Relaxed point defects in CdCuGaS3 (I-42d)

Each is one defect in a periodic cell, named by the atoms that it adds and removes. Nearby atoms may have rearranged, and its site needn't be the most stable one. Unless it was free, the lattice is the bulk crystal's, which may come from another functional.

Ga in place of one Cd atom (Cd15Cu16Ga17S48, charge -1), relaxed in r2SCAN:
96
Lattice="0 10.9316 0 10.9316 5.4658 0 2.7329 -2.7329 -16.6062" pbc="T T T"
Cd 5.464 0.006 -16.59
Cd 8.15 2.787 -16.584
Ga 5.528 5.514 -16.6
Cd 2.775 8.153 -16.586
S 4.095 1.385 -14.967
S 9.555 1.381 -14.994
S 12.288 4.076 -14.996
S 9.551 6.843 -14.987
S 6.818 9.533 -14.975
S 12.294 9.536 -14.988
S 6.841 4.022 -14.859
S 4.049 6.881 -14.867
Cu 2.721 -0.009 -13.73
Ga 5.49 2.686 -13.669
Ga 10.923 2.728 -13.739
Cu 2.708 5.445 -13.707
Cu 8.195 5.462 -13.716
Ga 5.426 8.217 -13.691
Ga 10.921 8.192 -13.74
Cu 8.193 10.921 -13.729
S 12.296 6.832 -12.46
S 9.56 9.559 -12.455
S 6.842 1.31 -12.399
S 4.094 4.082 -12.444
S 9.574 4.091 -12.443
S 6.826 6.843 -12.447
S 4.082 9.597 -12.415
S 12.279 12.301 -12.444
Cu 2.724 2.726 -11.191
Cu 8.197 2.726 -11.186
Ga 5.458 5.466 -11.201
Ga 10.938 5.459 -11.189
Cu 2.722 8.195 -11.187
Cu 8.195 8.2 -11.188
Ga 10.918 10.936 -11.185
Ga 5.458 -0.013 -11.133
S 4.088 1.36 -9.904
S 6.824 4.12 -9.939
S 12.291 4.109 -9.917
S 4.101 6.815 -9.929
S 9.575 6.815 -9.936
S 6.826 9.552 -9.894
S 12.29 9.583 -9.938
S 9.563 12.283 -9.915
Cd 2.734 -0.01 -8.293
Cd 5.453 2.759 -8.313
Cd 2.717 5.473 -8.314
Cd 8.2 5.467 -8.321
Cd 5.459 8.172 -8.281
Cd 10.945 8.19 -8.321
Cd 8.194 10.929 -8.295
Cd 10.925 13.664 -8.291
S 1.384 1.371 -6.685
S 4.076 4.115 -6.691
S 9.536 4.102 -6.684
S 1.385 6.84 -6.677
S 6.87 6.823 -6.678
S 4.087 9.558 -6.673
S 9.579 9.562 -6.702
S 6.825 12.31 -6.703
Ga 2.735 2.743 -5.429
Cu 5.473 5.461 -5.425
Cu 10.93 5.469 -5.429
Ga 2.737 8.198 -5.409
Ga 8.236 8.197 -5.442
Cu 5.475 10.934 -5.422
Cu 10.938 10.933 -5.418
Ga 8.171 13.668 -5.438
S 4.105 1.383 -4.175
S 1.369 4.099 -4.159
S 6.83 4.105 -4.15
S 4.115 6.829 -4.167
S 9.579 6.832 -4.15
S 1.348 9.561 -4.174
S 6.887 9.574 -4.202
S 9.529 12.295 -4.193
Ga 5.468 2.729 -2.874
Cu 2.746 5.469 -2.886
Cu 8.201 5.472 -2.878
Ga 5.5 8.23 -2.938
Ga 10.937 8.207 -2.871
Cu 8.205 10.936 -2.878
Cu 2.704 10.952 -2.921
Ga 10.906 13.64 -2.914
S 4.175 9.628 -1.793
S 1.334 6.843 -1.709
S 1.352 1.371 -1.62
S 4.117 4.096 -1.621
S 6.803 6.843 -1.639
S 9.592 9.571 -1.613
S 6.82 12.303 -1.615
S 9.588 15.029 -1.635
Cd 0.064 5.515 -0.025
Cd 8.195 8.198 -0.01
Cd 5.414 10.887 -0.032
Cd 8.205 13.676 -0.003

Cd in place of one Cu atom (Cd37Cu35Ga36S108, charge +1), relaxed in r2SCAN:
216
Lattice="16.3975 0 0 0 16.3975 0 8.1987 8.1987 16.6062" pbc="T T T"
Cd 8.199 2.74 0
Cd 10.927 5.468 0
Cd 8.198 8.199 -0.001
Cd 5.468 10.931 0
Cd 8.197 13.658 0
S 15.023 1.348 1.63
S 4.124 1.355 1.613
S 9.556 1.352 1.63
S 1.376 4.133 1.616
S 6.837 4.12 1.627
S 12.3 4.115 1.632
S 4.099 6.819 1.63
S 9.559 6.816 1.627
S 15.026 6.822 1.631
S 1.367 9.572 1.63
S 6.833 9.577 1.627
S 12.293 9.574 1.627
S 4.093 12.28 1.633
S 9.555 12.274 1.626
S 15.019 12.262 1.615
S 6.838 15.043 1.631
S 12.269 15.041 1.608
S 1.372 15.05 1.629
Cu 16.365 2.781 2.849
Cu 16.432 13.613 2.841
Ga 2.795 16.369 2.835
Ga 13.597 16.424 2.83
Cu 5.478 2.737 2.89
Cu 10.919 2.739 2.887
Ga 2.734 5.479 2.884
Ga 8.196 5.469 2.885
Ga 13.651 5.484 2.876
Cu 5.468 8.197 2.889
Cu 10.923 8.195 2.887
Cu 16.395 8.197 2.894
Ga 2.741 10.909 2.876
Ga 8.195 10.923 2.883
Ga 13.658 10.914 2.88
Cu 5.473 13.655 2.888
Cu 10.915 13.656 2.885
Ga 8.197 16.396 2.886
S 14.92 14.922 4.045
S 4.129 4.123 4.148
S 9.561 9.557 4.15
S 12.266 12.273 4.145
S 17.874 17.872 4.051
S 9.563 4.103 4.153
S 15.021 4.112 4.155
S 6.834 6.838 4.152
S 12.29 6.839 4.156
S 17.763 6.835 4.156
S 4.105 9.557 4.155
S 15.029 9.562 4.154
S 6.833 12.293 4.153
S 17.772 12.284 4.154
S 4.121 15.027 4.162
S 9.562 15.025 4.153
S 6.835 17.768 4.155
S 12.276 17.765 4.161
Ga 8.201 2.738 5.423
Ga 2.797 2.796 5.448
Ga 13.596 2.802 5.396
Cu 5.481 5.481 5.425
Cu 10.908 5.486 5.411
Cu 16.394 5.477 5.416
Ga 2.735 8.199 5.426
Ga 8.198 8.198 5.422
Ga 13.661 8.199 5.425
Cu 5.485 10.909 5.41
Cu 10.912 10.915 5.421
Cu 16.397 10.92 5.414
Ga 2.801 13.593 5.397
Ga 13.601 13.602 5.442
Ga 8.198 13.659 5.421
Cu 5.481 16.401 5.42
Cu 10.914 16.393 5.418
Cd 16.395 16.395 5.471
S 6.837 4.085 6.679
S 12.262 4.117 6.683
S 17.772 4.096 6.673
S 4.1 6.849 6.68
S 15.027 6.85 6.681
S 9.555 6.854 6.683
S 6.841 9.542 6.683
S 12.295 9.547 6.678
S 17.766 9.548 6.681
S 4.135 12.277 6.684
S 9.56 12.31 6.678
S 15.02 12.299 6.671
S 6.839 15.014 6.68
S 12.288 15.007 6.672
S 4.108 17.785 6.675
S 9.559 17.779 6.681
S 17.903 14.882 6.819
S 14.89 17.91 6.821
Cd 8.196 5.47 8.311
Cd 13.656 5.482 8.311
Cd 19.14 5.488 8.319
Cd 5.471 8.197 8.311
Cd 10.925 8.198 8.311
Cd 16.397 8.198 8.31
Cd 8.199 10.925 8.311
Cd 13.651 10.907 8.318
Cd 19.137 10.913 8.311
Cd 5.486 13.657 8.312
Cd 10.909 13.652 8.317
Cd 8.198 16.397 8.31
Cd 5.487 19.141 8.319
Cd 10.91 19.136 8.313
Cd 16.346 13.585 8.371
Cd 13.583 16.346 8.379
Cd 19.209 16.444 8.379
Cd 16.446 19.207 8.372
S 6.818 6.829 9.94
S 12.279 6.835 9.941
S 17.746 6.834 9.939
S 9.581 9.57 9.939
S 15.05 9.566 9.939
S 20.519 9.564 9.94
S 6.825 12.29 9.942
S 12.284 12.295 9.932
S 9.578 15.039 9.939
S 15.049 15.035 9.948
S 6.822 17.758 9.939
S 17.749 17.761 9.949
S 9.574 20.508 9.942
S 20.513 20.502 9.932
S 17.766 12.271 9.954
S 20.54 15.018 9.956
S 12.259 17.779 9.957
S 15.031 20.526 9.954
Cu 8.201 8.199 11.199
Cu 13.664 8.201 11.198
Cu 19.136 8.197 11.198
Ga 10.932 10.931 11.195
Ga 16.398 10.92 11.207
Ga 21.868 10.929 11.196
Cu 8.204 13.663 11.199
Cu 13.661 13.659 11.201
Cu 19.137 13.66 11.205
Ga 10.921 16.397 11.208
Ga 16.399 16.399 11.216
Ga 21.878 16.4 11.209
Cu 8.198 19.133 11.2
Cu 13.662 19.137 11.206
Cu 19.138 19.136 11.202
Ga 10.93 21.868 11.196
Ga 16.4 21.876 11.208
Ga 21.865 21.865 11.196
S 9.564 6.837 12.464
S 15.027 6.842 12.464
S 20.499 6.834 12.461
S 6.837 9.563 12.462
S 12.3 9.566 12.46
S 17.772 9.558 12.463
S 9.569 12.3 12.461
S 15.033 12.3 12.459
S 20.503 12.296 12.463
S 6.841 15.025 12.463
S 12.3 15.03 12.459
S 17.771 15.026 12.459
S 9.561 17.772 12.464
S 15.028 17.771 12.46
S 20.5 17.766 12.461
S 6.833 20.496 12.46
S 12.296 20.5 12.462
S 17.765 20.496 12.459
Cu 10.935 8.201 13.722
Cu 16.4 8.2 13.72
Cu 21.867 8.2 13.722
Ga 8.203 10.932 13.724
Ga 13.666 10.933 13.724
Ga 19.134 10.931 13.727
Cu 10.935 13.665 13.72
Cu 16.401 13.664 13.72
Cu 21.868 13.664 13.722
Ga 8.202 16.398 13.726
Ga 13.665 16.397 13.728
Ga 19.135 16.398 13.729
Cu 10.933 19.134 13.722
Cu 16.399 19.133 13.721
Cu 21.867 19.133 13.722
Ga 8.2 21.863 13.724
Ga 13.665 21.865 13.727
Ga 19.134 21.863 13.725
S 9.555 9.57 14.983
S 15.025 9.575 14.975
S 20.486 9.568 14.982
S 12.318 12.298 14.979
S 17.783 12.295 14.979
S 23.249 12.294 14.981
S 9.556 15.036 14.977
S 15.019 15.034 14.977
S 20.483 15.029 14.979
S 12.314 17.764 14.979
S 17.778 17.759 14.977
S 23.243 17.756 14.978
S 9.549 20.499 14.98
S 15.014 20.498 14.978
S 20.48 20.495 14.979
S 12.311 23.226 14.983
S 17.772 23.219 14.975
S 23.245 23.225 14.983
Cd 8.198 8.201 16.594
Cd 13.689 8.189 16.589
Cd 19.103 8.211 16.587
Cd 10.935 10.939 16.601
Cd 21.857 10.946 16.601
Cd 13.668 13.669 16.604
Cd 24.589 13.681 16.598
Cd 10.937 16.396 16.604
Cd 21.858 16.398 16.603
Cd 8.206 19.115 16.597
Cd 19.125 19.128 16.603
Cd 10.938 21.85 16.601
Cd 21.861 21.857 16.6

One Cu vacancy (Cd36Cu35Ga36S108, charge -1), relaxed in r2SCAN:
215
Lattice="16.3975 0 0 0 16.3975 0 8.1987 8.1987 16.6062" pbc="T T T"
Cd 5.458 0.004 0.003
Cd 10.937 0 0.003
Cd 2.732 2.727 0.016
Cd 13.676 2.713 0.019
Cd 0.004 5.463 0.002
Cd 16.391 10.94 0.003
Cd 2.719 13.688 0.019
Cd 13.665 13.673 0.014
Cd 16.396 16.4 0.033
S 4.096 1.345 1.628
S 9.557 1.354 1.623
S 1.365 4.113 1.634
S 6.835 4.117 1.624
S 12.3 4.118 1.622
S 4.092 6.817 1.621
S 9.559 6.815 1.624
S 15.02 6.813 1.625
S 1.372 9.585 1.625
S 6.834 9.582 1.624
S 12.301 9.581 1.621
S 4.093 12.28 1.623
S 9.557 12.28 1.624
S 15.027 12.285 1.635
S 6.837 15.044 1.623
S 12.296 15.05 1.627
S 15.021 1.346 1.653
S 1.37 15.051 1.652
Cu 5.462 2.73 2.886
Cu 10.932 2.732 2.886
Cu 16.422 2.711 2.928
Ga 2.731 5.463 2.887
Ga 8.196 5.464 2.885
Ga 13.667 5.455 2.895
Cu 5.463 8.196 2.883
Cu 10.929 8.199 2.883
Cu 16.394 8.198 2.882
Ga 2.726 10.942 2.895
Ga 8.197 10.931 2.885
Ga 13.662 10.933 2.887
Cu 5.46 13.664 2.885
Cu 10.929 13.665 2.885
Cu 16.364 13.687 2.929
Ga 2.708 16.43 2.934
Ga 8.197 16.397 2.883
Ga 13.683 16.362 2.934
S 4.115 4.117 4.144
S 9.567 4.102 4.145
S 6.831 6.835 4.149
S 12.293 6.836 4.146
S 4.103 9.563 4.145
S 9.565 9.563 4.149
S 6.83 12.297 4.146
S 12.28 12.282 4.144
S 15.024 4.095 4.156
S 17.761 6.838 4.15
S 15.033 9.561 4.151
S 17.768 12.305 4.156
S 4.103 15.025 4.15
S 9.564 15.031 4.151
S 15.02 15.033 4.199
S 6.833 17.765 4.151
S 12.292 17.771 4.15
S 17.769 17.763 4.197
Ga 2.731 2.726 5.386
Ga 8.2 2.736 5.417
Cu 5.469 5.473 5.418
Cu 10.922 5.475 5.408
Cu 16.398 5.459 5.412
Ga 2.734 8.202 5.416
Ga 8.199 8.2 5.416
Ga 13.663 8.198 5.417
Cu 5.472 10.924 5.407
Cu 10.925 10.925 5.416
Cu 16.394 10.939 5.413
Ga 8.198 13.664 5.418
Ga 13.663 13.672 5.389
Cu 5.459 16.398 5.413
Cu 10.935 16.398 5.413
Ga 13.664 2.721 5.456
Ga 2.734 13.676 5.455
S 17.767 15.019 6.629
S 15.028 17.775 6.629
S 6.839 4.088 6.676
S 12.28 4.103 6.675
S 17.778 4.085 6.672
S 15.028 6.848 6.672
S 4.098 6.854 6.678
S 9.558 6.852 6.675
S 6.838 9.547 6.674
S 12.297 9.545 6.678
S 17.766 9.55 6.672
S 4.117 12.294 6.675
S 9.557 12.309 6.677
S 15.015 12.312 6.672
S 6.836 15.015 6.674
S 12.292 15.007 6.675
S 4.102 17.789 6.674
S 9.561 17.781 6.674
Cd 8.201 5.463 8.303
Cd 13.666 5.454 8.3
Cd 19.125 5.455 8.298
Cd 5.463 8.203 8.304
Cd 10.933 8.196 8.304
Cd 16.397 8.199 8.299
Cd 8.195 10.934 8.304
Cd 13.668 10.943 8.298
Cd 19.127 10.944 8.3
Cd 5.454 13.668 8.301
Cd 10.939 13.667 8.301
Cd 16.43 13.696 8.25
Cd 8.198 16.398 8.301
Cd 13.695 16.429 8.25
Cd 19.098 16.366 8.251
Cd 5.457 19.127 8.3
Cd 10.942 19.128 8.302
Cd 16.364 19.099 8.251
S 6.816 6.828 9.931
S 12.285 6.826 9.931
S 17.75 6.83 9.93
S 9.582 9.571 9.931
S 15.045 9.569 9.93
S 20.511 9.574 9.931
S 6.814 12.297 9.932
S 12.28 12.292 9.937
S 17.737 12.3 9.923
S 9.58 15.034 9.933
S 15.044 15.031 9.906
S 20.507 15.045 9.924
S 6.818 17.763 9.933
S 12.288 17.75 9.924
S 17.749 17.762 9.907
S 9.585 20.501 9.932
S 15.058 20.496 9.922
S 20.515 20.505 9.936
Cu 8.2 8.199 11.191
Cu 13.667 8.199 11.193
Cu 19.132 8.2 11.192
Ga 10.933 10.932 11.192
Ga 16.399 10.936 11.181
Ga 21.865 10.933 11.189
Cu 8.2 13.665 11.194
Cu 13.674 13.671 11.183
Cu 19.128 13.666 11.183
Ga 10.937 16.4 11.181
Ga 16.396 16.396 11.151
Ga 21.858 16.396 11.181
Cu 8.202 19.132 11.194
Cu 13.669 19.127 11.183
Cu 19.123 19.123 11.18
Ga 10.933 21.865 11.189
Ga 16.396 21.859 11.18
Ga 21.863 21.863 11.191
S 20.496 12.303 12.45
S 17.76 15.035 12.443
S 15.037 17.76 12.444
S 12.303 20.494 12.449
S 9.565 6.835 12.456
S 15.033 6.832 12.453
S 20.498 6.836 12.457
S 6.836 9.565 12.456
S 12.3 9.564 12.457
S 17.765 9.567 12.453
S 9.564 12.299 12.459
S 15.031 12.3 12.452
S 6.832 15.032 12.453
S 12.302 15.029 12.451
S 9.569 17.766 12.454
S 20.495 17.767 12.45
S 6.837 20.498 12.458
S 17.767 20.496 12.451
Cu 10.932 8.202 13.722
Cu 16.399 8.2 13.715
Cu 21.868 8.2 13.721
Ga 8.201 10.931 13.729
Ga 13.667 10.935 13.722
Ga 19.134 10.933 13.72
Cu 10.936 13.666 13.718
Cu 16.399 13.668 13.712
Cu 21.865 13.664 13.717
Ga 8.2 16.399 13.719
Ga 13.669 16.399 13.713
Ga 19.128 16.397 13.712
Cu 10.934 19.135 13.717
Cu 16.398 19.128 13.711
Cu 21.862 19.131 13.716
Ga 8.2 21.867 13.729
Ga 13.665 21.863 13.72
Ga 19.132 21.862 13.72
S 9.546 9.564 14.987
S 15.014 9.567 14.975
S 20.482 9.571 14.977
S 12.312 12.291 14.982
S 17.78 12.296 14.974
S 23.242 12.291 14.983
S 9.549 15.034 14.975
S 15.017 15.035 14.975
S 20.48 15.036 14.971
S 12.317 17.76 14.972
S 17.781 17.76 14.975
S 23.247 17.762 14.975
S 9.555 20.504 14.982
S 15.018 20.498 14.973
S 20.486 20.504 14.98
S 12.315 23.224 14.977
S 17.783 23.228 14.975
S 23.252 23.232 14.987
Cd 16.397 10.932 16.603
Cd 13.662 13.666 16.604
Cd 19.134 13.664 16.603
Cd 10.93 16.403 16.604
Cd 16.397 16.399 16.604
Cd 21.864 16.396 16.603
Cd 13.659 19.135 16.603
Cd 19.131 19.133 16.604
Cd 16.397 21.866 16.602
